Relaxed structures from a DFT study of the reaction Ir(EtCp)(cod)* → Ir(EtCp)* + cod* on Ir(111) precovered with 7.4 O per nm²

They can include metastable forms and reference structures, such as a clean host or a free molecule. Learned potentials proposed many of the starting structures, and made any amorphous part.

A slab (Ir150O12), relaxed in rev-vdW-DF2 with the first 100 atoms held:
162
Lattice="13.643 0 0 -6.8215 11.8152 0 0 0 27.5" pbc="T T F"
Ir 1.364 0.788 6
Ir 4.093 0.788 6
Ir 6.821 0.788 6
Ir 9.55 0.788 6
Ir 12.279 0.788 6
Ir 0 3.151 6
Ir 2.729 3.151 6
Ir 5.457 3.151 6
Ir 8.186 3.151 6
Ir 10.914 3.151 6
Ir -1.364 5.514 6
Ir 1.364 5.514 6
Ir 4.093 5.514 6
Ir 6.822 5.514 6
Ir 9.55 5.514 6
Ir -2.729 7.877 6
Ir 0 7.877 6
Ir 2.729 7.877 6
Ir 5.457 7.877 6
Ir 8.186 7.877 6
Ir -4.093 10.24 6
Ir -1.364 10.24 6
Ir 1.364 10.24 6
Ir 4.093 10.24 6
Ir 6.822 10.24 6
Ir 0 0 8.228
Ir 2.729 0 8.228
Ir 5.457 0 8.228
Ir 8.186 0 8.228
Ir 10.914 0 8.228
Ir -1.364 2.363 8.228
Ir 1.364 2.363 8.228
Ir 4.093 2.363 8.228
Ir 6.822 2.363 8.228
Ir 9.55 2.363 8.228
Ir -2.729 4.726 8.228
Ir 0 4.726 8.228
Ir 2.729 4.726 8.228
Ir 5.457 4.726 8.228
Ir 8.186 4.726 8.228
Ir -4.093 7.089 8.228
Ir -1.364 7.089 8.228
Ir 1.364 7.089 8.228
Ir 4.093 7.089 8.228
Ir 6.821 7.089 8.228
Ir -5.457 9.452 8.228
Ir -2.729 9.452 8.228
Ir 0 9.452 8.228
Ir 2.729 9.452 8.228
Ir 5.457 9.452 8.228
Ir 0 1.575 10.456
Ir 2.729 1.575 10.456
Ir 5.457 1.575 10.456
Ir 8.186 1.575 10.456
Ir 10.914 1.575 10.456
Ir -1.364 3.938 10.456
Ir 1.364 3.938 10.456
Ir 4.093 3.938 10.456
Ir 6.822 3.938 10.456
Ir 9.55 3.938 10.456
Ir -2.729 6.301 10.456
Ir 0 6.301 10.456
Ir 2.729 6.301 10.456
Ir 5.457 6.301 10.456
Ir 8.186 6.301 10.456
Ir -4.093 8.665 10.456
Ir -1.364 8.665 10.456
Ir 1.364 8.665 10.456
Ir 4.093 8.665 10.456
Ir 6.821 8.665 10.456
Ir -5.457 11.027 10.456
Ir -2.729 11.027 10.456
Ir 0 11.027 10.456
Ir 2.729 11.027 10.456
Ir 5.457 11.027 10.456
Ir 1.364 0.788 12.684
Ir 4.093 0.788 12.684
Ir 6.821 0.788 12.684
Ir 9.55 0.788 12.684
Ir 12.279 0.788 12.684
Ir 0 3.151 12.684
Ir 2.729 3.151 12.684
Ir 5.457 3.151 12.684
Ir 8.186 3.151 12.684
Ir 10.914 3.151 12.684
Ir -1.364 5.514 12.684
Ir 1.364 5.514 12.684
Ir 4.093 5.514 12.684
Ir 6.822 5.514 12.684
Ir 9.55 5.514 12.684
Ir -2.729 7.877 12.684
Ir 0 7.877 12.684
Ir 2.729 7.877 12.684
Ir 5.457 7.877 12.684
Ir 8.186 7.877 12.684
Ir -4.093 10.24 12.684
Ir -1.364 10.24 12.684
Ir 1.364 10.24 12.684
Ir 4.093 10.24 12.684
Ir 6.822 10.24 12.684
Ir 2.72 0.007 14.914
Ir 8.181 0.019 14.903
Ir 9.549 2.349 14.919
Ir -1.37 2.381 14.891
Ir 1.347 2.357 14.886
Ir 4.099 2.367 14.91
Ir 6.822 2.382 14.894
Ir 0.013 4.722 14.894
Ir 2.725 4.742 14.897
Ir 5.455 4.712 14.922
Ir 8.188 4.731 14.873
Ir 10.9 4.739 14.915
Ir -4.087 7.092 14.942
Ir -1.362 7.093 14.874
Ir 1.362 7.095 14.931
Ir 4.107 7.084 14.906
Ir 6.815 7.1 14.917
Ir -5.447 9.441 14.896
Ir -2.725 9.45 14.87
Ir 0.009 9.452 14.942
Ir 2.729 9.455 14.868
Ir 5.444 9.458 14.916
Ir -6.814 11.806 14.893
Ir -1.371 11.8 14.917
Ir 4.094 11.799 14.909
Ir -0.028 1.587 17.111
Ir 2.69 1.575 17.088
Ir 5.423 1.569 17.111
Ir 10.912 1.562 17.091
Ir -1.367 3.936 17.088
Ir 1.336 3.895 17.112
Ir 9.583 3.913 17.112
Ir 0.014 6.263 17.133
Ir 8.18 6.333 17.115
Ir -1.349 8.657 17.142
Ir 4.087 8.674 17.127
Ir 6.791 8.654 17.108
Ir -2.752 11.039 17.101
Ir 2.731 11.045 17.133
Ir 8.225 1.567 17.173
Ir 4.122 3.842 17.188
Ir 6.795 3.927 17.216
Ir -2.808 6.231 17.219
Ir 2.646 6.288 17.184
Ir 5.495 6.359 17.159
Ir -4.131 8.629 17.208
Ir 1.295 8.609 17.206
Ir -0.108 10.991 17.181
Ir 5.359 10.991 17.199
Ir -5.452 11.092 17.184
O 6.749 0.8 18.431
O -1.328 5.458 18.448
O 4.079 5.497 18.377
O -2.67 7.878 18.441
O 6.801 10.197 18.426
O 1.373 10.263 18.411
O 12.259 0.853 18.45
O 2.652 3.085 18.463
O 8.267 3.177 18.459
O 6.884 5.581 18.472
O 2.759 7.914 18.454
O -4.049 10.273 18.451

A slab (Ir150O12), relaxed in rev-vdW-DF2 with the first 100 atoms held:
162
Lattice="13.643 0 0 -6.8215 11.8152 0 0 0 27.5" pbc="T T F"
Ir 1.364 0.788 6
Ir 4.093 0.788 6
Ir 6.821 0.788 6
Ir 9.55 0.788 6
Ir 12.279 0.788 6
Ir 0 3.151 6
Ir 2.729 3.151 6
Ir 5.457 3.151 6
Ir 8.186 3.151 6
Ir 10.914 3.151 6
Ir -1.364 5.514 6
Ir 1.364 5.514 6
Ir 4.093 5.514 6
Ir 6.822 5.514 6
Ir 9.55 5.514 6
Ir -2.729 7.877 6
Ir 0 7.877 6
Ir 2.729 7.877 6
Ir 5.457 7.877 6
Ir 8.186 7.877 6
Ir -4.093 10.24 6
Ir -1.364 10.24 6
Ir 1.364 10.24 6
Ir 4.093 10.24 6
Ir 6.822 10.24 6
Ir 0 0 8.228
Ir 2.729 0 8.228
Ir 5.457 0 8.228
Ir 8.186 0 8.228
Ir 10.914 0 8.228
Ir -1.364 2.363 8.228
Ir 1.364 2.363 8.228
Ir 4.093 2.363 8.228
Ir 6.822 2.363 8.228
Ir 9.55 2.363 8.228
Ir -2.729 4.726 8.228
Ir 0 4.726 8.228
Ir 2.729 4.726 8.228
Ir 5.457 4.726 8.228
Ir 8.186 4.726 8.228
Ir -4.093 7.089 8.228
Ir -1.364 7.089 8.228
Ir 1.364 7.089 8.228
Ir 4.093 7.089 8.228
Ir 6.821 7.089 8.228
Ir -5.457 9.452 8.228
Ir -2.729 9.452 8.228
Ir 0 9.452 8.228
Ir 2.729 9.452 8.228
Ir 5.457 9.452 8.228
Ir 0 1.575 10.456
Ir 2.729 1.575 10.456
Ir 5.457 1.575 10.456
Ir 8.186 1.575 10.456
Ir 10.914 1.575 10.456
Ir -1.364 3.938 10.456
Ir 1.364 3.938 10.456
Ir 4.093 3.938 10.456
Ir 6.822 3.938 10.456
Ir 9.55 3.938 10.456
Ir -2.729 6.301 10.456
Ir 0 6.301 10.456
Ir 2.729 6.301 10.456
Ir 5.457 6.301 10.456
Ir 8.186 6.301 10.456
Ir -4.093 8.665 10.456
Ir -1.364 8.665 10.456
Ir 1.364 8.665 10.456
Ir 4.093 8.665 10.456
Ir 6.821 8.665 10.456
Ir -5.457 11.027 10.456
Ir -2.729 11.027 10.456
Ir 0 11.027 10.456
Ir 2.729 11.027 10.456
Ir 5.457 11.027 10.456
Ir 1.364 0.788 12.684
Ir 4.093 0.788 12.684
Ir 6.821 0.788 12.684
Ir 9.55 0.788 12.684
Ir 12.279 0.788 12.684
Ir 0 3.151 12.684
Ir 2.729 3.151 12.684
Ir 5.457 3.151 12.684
Ir 8.186 3.151 12.684
Ir 10.914 3.151 12.684
Ir -1.364 5.514 12.684
Ir 1.364 5.514 12.684
Ir 4.093 5.514 12.684
Ir 6.822 5.514 12.684
Ir 9.55 5.514 12.684
Ir -2.729 7.877 12.684
Ir 0 7.877 12.684
Ir 2.729 7.877 12.684
Ir 5.457 7.877 12.684
Ir 8.186 7.877 12.684
Ir -4.093 10.24 12.684
Ir -1.364 10.24 12.684
Ir 1.364 10.24 12.684
Ir 4.093 10.24 12.684
Ir 6.822 10.24 12.684
Ir 5.463 0.003 14.872
Ir 8.185 0.004 14.935
Ir 10.913 0.004 14.863
Ir 13.631 0.002 14.909
Ir 1.372 2.371 14.918
Ir 4.082 2.355 14.902
Ir 6.827 2.367 14.939
Ir 9.552 2.369 14.872
Ir 12.277 2.35 14.918
Ir -2.728 4.727 14.914
Ir -0.01 4.726 14.867
Ir 2.715 4.739 14.921
Ir 5.461 4.718 14.897
Ir 8.189 4.74 14.899
Ir -1.363 7.097 14.92
Ir 1.357 7.093 14.864
Ir 4.081 7.088 14.931
Ir 6.818 7.092 14.865
Ir 9.539 7.083 14.9
Ir 0 9.441 14.914
Ir 5.459 9.435 14.916
Ir -5.447 9.466 14.914
Ir -2.736 9.454 14.923
Ir 2.727 9.471 14.896
Ir -4.08 11.812 14.891
Ir 5.465 1.597 17.122
Ir 10.916 1.571 17.13
Ir -1.447 3.937 17.13
Ir 4.076 3.932 17.065
Ir 9.607 3.989 17.148
Ir -2.704 6.212 17.136
Ir -0.009 6.302 17.131
Ir 5.43 6.289 17.116
Ir 1.362 8.666 17.126
Ir 6.827 8.678 17.102
Ir -5.459 11.023 17.099
Ir 0.032 11.009 17.115
Ir 5.476 11.01 17.098
Ir -0.088 1.503 17.171
Ir 8.114 1.529 17.206
Ir 2.736 1.621 17.18
Ir 1.394 3.931 17.188
Ir 6.751 3.92 17.169
Ir 2.774 6.269 17.197
Ir 8.193 6.296 17.203
Ir -1.268 8.616 17.17
Ir 4.187 8.615 17.187
Ir -4.122 8.734 17.183
Ir -2.741 11 17.207
Ir 2.689 11.013 17.194
O 1.337 0.727 18.441
O 9.583 0.823 18.449
O -0.085 3.16 18.398
O 8.244 3.191 18.395
O 1.318 5.545 18.448
O -2.718 7.794 18.385
O 2.707 7.902 18.428
O 4.155 10.248 18.426
O 4.154 0.831 18.451
O 6.729 5.518 18.453
O 8.123 7.939 18.467
O -1.274 10.239 18.452

A slab (Ir150O12), relaxed in rev-vdW-DF2 with the first 100 atoms held:
162
Lattice="13.643 0 0 -6.8215 11.8152 0 0 0 27.5" pbc="T T F"
Ir 1.364 0.788 6
Ir 4.093 0.788 6
Ir 6.821 0.788 6
Ir 9.55 0.788 6
Ir 12.279 0.788 6
Ir 0 3.151 6
Ir 2.729 3.151 6
Ir 5.457 3.151 6
Ir 8.186 3.151 6
Ir 10.914 3.151 6
Ir -1.364 5.514 6
Ir 1.364 5.514 6
Ir 4.093 5.514 6
Ir 6.822 5.514 6
Ir 9.55 5.514 6
Ir -2.729 7.877 6
Ir 0 7.877 6
Ir 2.729 7.877 6
Ir 5.457 7.877 6
Ir 8.186 7.877 6
Ir -4.093 10.24 6
Ir -1.364 10.24 6
Ir 1.364 10.24 6
Ir 4.093 10.24 6
Ir 6.822 10.24 6
Ir 0 0 8.228
Ir 2.729 0 8.228
Ir 5.457 0 8.228
Ir 8.186 0 8.228
Ir 10.914 0 8.228
Ir -1.364 2.363 8.228
Ir 1.364 2.363 8.228
Ir 4.093 2.363 8.228
Ir 6.822 2.363 8.228
Ir 9.55 2.363 8.228
Ir -2.729 4.726 8.228
Ir 0 4.726 8.228
Ir 2.729 4.726 8.228
Ir 5.457 4.726 8.228
Ir 8.186 4.726 8.228
Ir -4.093 7.089 8.228
Ir -1.364 7.089 8.228
Ir 1.364 7.089 8.228
Ir 4.093 7.089 8.228
Ir 6.821 7.089 8.228
Ir -5.457 9.452 8.228
Ir -2.729 9.452 8.228
Ir 0 9.452 8.228
Ir 2.729 9.452 8.228
Ir 5.457 9.452 8.228
Ir 0 1.575 10.456
Ir 2.729 1.575 10.456
Ir 5.457 1.575 10.456
Ir 8.186 1.575 10.456
Ir 10.914 1.575 10.456
Ir -1.364 3.938 10.456
Ir 1.364 3.938 10.456
Ir 4.093 3.938 10.456
Ir 6.822 3.938 10.456
Ir 9.55 3.938 10.456
Ir -2.729 6.301 10.456
Ir 0 6.301 10.456
Ir 2.729 6.301 10.456
Ir 5.457 6.301 10.456
Ir 8.186 6.301 10.456
Ir -4.093 8.665 10.456
Ir -1.364 8.665 10.456
Ir 1.364 8.665 10.456
Ir 4.093 8.665 10.456
Ir 6.821 8.665 10.456
Ir -5.457 11.027 10.456
Ir -2.729 11.027 10.456
Ir 0 11.027 10.456
Ir 2.729 11.027 10.456
Ir 5.457 11.027 10.456
Ir 1.364 0.788 12.684
Ir 4.093 0.788 12.684
Ir 6.821 0.788 12.684
Ir 9.55 0.788 12.684
Ir 12.279 0.788 12.684
Ir 0 3.151 12.684
Ir 2.729 3.151 12.684
Ir 5.457 3.151 12.684
Ir 8.186 3.151 12.684
Ir 10.914 3.151 12.684
Ir -1.364 5.514 12.684
Ir 1.364 5.514 12.684
Ir 4.093 5.514 12.684
Ir 6.822 5.514 12.684
Ir 9.55 5.514 12.684
Ir -2.729 7.877 12.684
Ir 0 7.877 12.684
Ir 2.729 7.877 12.684
Ir 5.457 7.877 12.684
Ir 8.186 7.877 12.684
Ir -4.093 10.24 12.684
Ir -1.364 10.24 12.684
Ir 1.364 10.24 12.684
Ir 4.093 10.24 12.684
Ir 6.822 10.24 12.684
Ir 2.722 0.017 14.893
Ir 10.917 0.016 14.899
Ir 1.358 2.384 14.896
Ir 4.095 2.351 14.915
Ir 6.823 2.371 14.909
Ir 9.536 2.357 14.889
Ir 12.277 2.355 14.915
Ir -2.73 4.745 14.895
Ir 0.006 4.73 14.939
Ir 2.73 4.734 14.871
Ir 5.444 4.733 14.916
Ir 8.2 4.723 14.894
Ir -1.349 7.081 14.893
Ir 1.371 7.092 14.875
Ir 4.098 7.097 14.946
Ir 6.82 7.091 14.87
Ir 9.534 7.098 14.917
Ir -2.719 9.444 14.894
Ir 2.732 9.45 14.934
Ir -5.453 9.456 14.933
Ir -0.007 9.46 14.918
Ir 5.459 9.456 14.874
Ir -1.379 11.804 14.886
Ir 1.369 11.802 14.898
Ir 6.818 11.799 14.92
Ir 5.439 1.545 17.092
Ir -0.041 1.57 17.112
Ir 4.115 3.913 17.105
Ir 6.829 3.931 17.095
Ir -1.372 3.95 17.102
Ir 9.554 3.95 17.11
Ir -2.749 6.291 17.096
Ir 2.743 6.305 17.143
Ir 8.185 6.268 17.122
Ir 1.354 8.699 17.118
Ir 6.836 8.655 17.144
Ir -2.736 11.034 17.115
Ir -0.053 11.024 17.114
Ir 5.454 11.025 17.128
Ir 2.772 1.566 17.167
Ir 8.123 1.644 17.187
Ir 10.964 1.597 17.175
Ir 1.312 3.926 17.212
Ir 5.385 6.221 17.204
Ir -0.04 6.254 17.212
Ir -4.177 8.606 17.193
Ir 4.007 8.631 17.212
Ir -1.362 8.713 17.176
Ir -5.548 10.976 17.192
Ir 2.681 10.978 17.179
O 1.299 0.798 18.421
O 9.527 0.794 18.392
O 2.783 3.174 18.445
O -2.757 7.816 18.433
O 0.04 7.903 18.44
O 5.484 7.877 18.413
O -4.071 10.256 18.426
O 6.727 0.761 18.463
O 10.918 3.24 18.463
O 6.859 5.463 18.451
O 1.429 5.551 18.467
O 4.132 10.255 18.456

A slab (Ir150O12), relaxed in rev-vdW-DF2 with the first 100 atoms held:
162
Lattice="13.643 0 0 -6.8215 11.8152 0 0 0 27.5" pbc="T T F"
Ir 1.364 0.788 6
Ir 4.093 0.788 6
Ir 6.821 0.788 6
Ir 9.55 0.788 6
Ir 12.279 0.788 6
Ir 0 3.151 6
Ir 2.729 3.151 6
Ir 5.457 3.151 6
Ir 8.186 3.151 6
Ir 10.914 3.151 6
Ir -1.364 5.514 6
Ir 1.364 5.514 6
Ir 4.093 5.514 6
Ir 6.822 5.514 6
Ir 9.55 5.514 6
Ir -2.729 7.877 6
Ir 0 7.877 6
Ir 2.729 7.877 6
Ir 5.457 7.877 6
Ir 8.186 7.877 6
Ir -4.093 10.24 6
Ir -1.364 10.24 6
Ir 1.364 10.24 6
Ir 4.093 10.24 6
Ir 6.822 10.24 6
Ir 0 0 8.228
Ir 2.729 0 8.228
Ir 5.457 0 8.228
Ir 8.186 0 8.228
Ir 10.914 0 8.228
Ir -1.364 2.363 8.228
Ir 1.364 2.363 8.228
Ir 4.093 2.363 8.228
Ir 6.822 2.363 8.228
Ir 9.55 2.363 8.228
Ir -2.729 4.726 8.228
Ir 0 4.726 8.228
Ir 2.729 4.726 8.228
Ir 5.457 4.726 8.228
Ir 8.186 4.726 8.228
Ir -4.093 7.089 8.228
Ir -1.364 7.089 8.228
Ir 1.364 7.089 8.228
Ir 4.093 7.089 8.228
Ir 6.821 7.089 8.228
Ir -5.457 9.452 8.228
Ir -2.729 9.452 8.228
Ir 0 9.452 8.228
Ir 2.729 9.452 8.228
Ir 5.457 9.452 8.228
Ir 0 1.575 10.456
Ir 2.729 1.575 10.456
Ir 5.457 1.575 10.456
Ir 8.186 1.575 10.456
Ir 10.914 1.575 10.456
Ir -1.364 3.938 10.456
Ir 1.364 3.938 10.456
Ir 4.093 3.938 10.456
Ir 6.822 3.938 10.456
Ir 9.55 3.938 10.456
Ir -2.729 6.301 10.456
Ir 0 6.301 10.456
Ir 2.729 6.301 10.456
Ir 5.457 6.301 10.456
Ir 8.186 6.301 10.456
Ir -4.093 8.665 10.456
Ir -1.364 8.665 10.456
Ir 1.364 8.665 10.456
Ir 4.093 8.665 10.456
Ir 6.821 8.665 10.456
Ir -5.457 11.027 10.456
Ir -2.729 11.027 10.456
Ir 0 11.027 10.456
Ir 2.729 11.027 10.456
Ir 5.457 11.027 10.456
Ir 1.364 0.788 12.684
Ir 4.093 0.788 12.684
Ir 6.821 0.788 12.684
Ir 9.55 0.788 12.684
Ir 12.279 0.788 12.684
Ir 0 3.151 12.684
Ir 2.729 3.151 12.684
Ir 5.457 3.151 12.684
Ir 8.186 3.151 12.684
Ir 10.914 3.151 12.684
Ir -1.364 5.514 12.684
Ir 1.364 5.514 12.684
Ir 4.093 5.514 12.684
Ir 6.822 5.514 12.684
Ir 9.55 5.514 12.684
Ir -2.729 7.877 12.684
Ir 0 7.877 12.684
Ir 2.729 7.877 12.684
Ir 5.457 7.877 12.684
Ir 8.186 7.877 12.684
Ir -4.093 10.24 12.684
Ir -1.364 10.24 12.684
Ir 1.364 10.24 12.684
Ir 4.093 10.24 12.684
Ir 6.822 10.24 12.684
Ir 5.454 0.017 14.902
Ir 13.633 0.009 14.917
Ir 6.821 2.349 14.921
Ir 1.375 2.356 14.893
Ir 4.094 2.382 14.891
Ir 9.545 2.379 14.893
Ir 12.267 2.372 14.907
Ir -2.718 4.721 14.895
Ir 0.004 4.74 14.897
Ir 2.731 4.711 14.912
Ir 5.457 4.735 14.869
Ir 8.169 4.736 14.917
Ir -4.083 7.088 14.903
Ir -1.377 7.099 14.925
Ir 1.367 7.076 14.919
Ir 4.094 7.107 14.9
Ir 6.832 7.091 14.937
Ir 5.471 9.443 14.894
Ir -5.452 9.451 14.87
Ir -2.724 9.455 14.938
Ir -0.003 9.455 14.867
Ir 2.715 9.458 14.914
Ir -4.096 11.795 14.917
Ir 1.365 11.799 14.909
Ir 4.102 11.811 14.896
Ir -0.016 1.577 17.089
Ir 2.705 1.566 17.098
Ir 8.18 1.561 17.094
Ir 10.898 1.601 17.122
Ir 1.388 3.902 17.122
Ir 6.824 3.921 17.107
Ir 9.516 3.918 17.096
Ir 2.725 6.291 17.1
Ir 5.437 6.342 17.134
Ir 1.371 8.641 17.104
Ir -4.068 8.664 17.145
Ir 4.067 8.659 17.097
Ir -5.481 11.047 17.105
Ir 0.008 11.047 17.136
Ir 5.492 1.569 17.179
Ir -1.398 3.855 17.19
Ir 4.024 3.941 17.22
Ir 8.091 6.228 17.204
Ir -2.754 6.324 17.18
Ir 0.074 6.281 17.164
Ir 6.783 8.621 17.208
Ir -1.422 8.65 17.21
Ir -2.831 10.991 17.197
Ir 2.63 10.979 17.198
Ir 5.455 11.084 17.18
O 4.018 0.803 18.437
O 9.533 0.845 18.443
O 5.504 3.191 18.45
O -1.348 5.483 18.407
O 0.053 7.905 18.446
O 8.244 7.88 18.437
O 4.064 10.191 18.433
O -1.335 10.291 18.435
O 6.862 10.269 18.446
O 0.069 3.086 18.463
O 9.503 5.424 18.451
O 4.079 5.61 18.466
